Relaxed structures from a DFT study of a (001) superlattice of rutile TiO2 and ZrO2; 1 and 3 cation planes in turn, stress-free

They can include metastable forms, forms that only their symmetry keeps from distorting, and reference structures, such as a clean host or a free molecule. Many lattices were held, and may come from another functional. Learned potentials proposed many of the starting structures, and made any amorphous part.

A crystal, started in the rutile structure (TiZr3O8), relaxed in PBEsol with the lattice free:
{"group": "Cmmm", "cell": {"a": 6.76, "b": 6.775, "c": 6.342}, "sites": [["O", "4g", 0.1941, 0, 0], ["O", "4h", 0.2052, 0, 0.5], ["O", "8n", 0, 0.3102, 0.2637], ["Ti", "2c", 0, 0.5, 0.5], ["Zr", "2b", 0, 0.5, 0], ["Zr", "4k", 0, 0, 0.2549]]}

A crystal, started in the rutile structure (TiZr3O8), relaxed in r2SCAN+rVV10 with the lattice free:
{"group": "Cmmm", "cell": {"a": 6.758, "b": 6.777, "c": 6.37}, "sites": [["O", "4g", 0.194, 0, 0], ["O", "4h", 0.2057, 0, 0.5], ["O", "8n", 0, 0.3103, 0.2638], ["Ti", "2c", 0, 0.5, 0.5], ["Zr", "2b", 0, 0.5, 0], ["Zr", "4k", 0, 0, 0.2551]]}

A crystal, started in the rutile structure (TiZr3O8), relaxed in LDA with the lattice free:
{"group": "Cmmm", "cell": {"a": 6.709, "b": 6.721, "c": 6.307}, "sites": [["O", "4g", 0.1941, 0, 0], ["O", "4h", 0.2059, 0, 0.5], ["O", "8n", 0, 0.3102, 0.2639], ["Ti", "2c", 0, 0.5, 0.5], ["Zr", "2b", 0, 0.5, 0], ["Zr", "4k", 0, 0, 0.255]]}
